Relaxed surfaces of FeInMn2PdRh3 (Pmn21)

Miller indices refer to the conventional cell with roughly a = 4.4 Å, b = 8.8 Å, c = 6.2 Å. A slab's termination, or an adsorbate's site, needn't be the most stable one. Unless it was free, the lattice is the bulk crystal's, which may come from another functional.

A (010) slab (4 Fe, 4 In, 8 Mn, 4 Pd and 12 Rh atoms, net moment 54.6 μB), relaxed in r2SCAN:
32
Lattice="4.3274 0 0 0 6.245 0 0 0 29.5989" pbc="T T F"
In 2.164 4.654 6.983
Pd 0 0.074 7.3
Fe 2.164 1.625 7.344
Rh 0 3.029 7.331
Rh 2.164 0.012 9.326
Mn 0 1.567 9.44
Rh 2.164 3.107 9.372
Mn 0 4.663 9.367
Mn 2.164 1.536 11.484
Rh 0 3.184 11.542
Mn 2.164 4.702 11.469
Rh 0 6.185 11.528
Fe 0 4.713 13.643
In 0 1.549 13.659
Pd 2.164 3.179 13.685
Rh 2.164 6.168 13.707
Pd 0 0.057 15.914
Rh 0 3.045 15.892
In 2.164 4.672 15.94
Fe 2.164 1.591 15.956
Rh 2.164 0.062 18.057
Mn 0 1.579 18.129
Rh 2.164 3.063 18.071
Mn 0 4.659 18.115
Mn 2.164 1.54 20.232
Mn 2.164 4.69 20.159
Rh 0 6.229 20.227
Rh 0 3.135 20.273
Pd 2.164 3.196 22.299
Fe 0 4.747 22.255
Rh 2.164 6.152 22.268
In 0 1.532 22.616
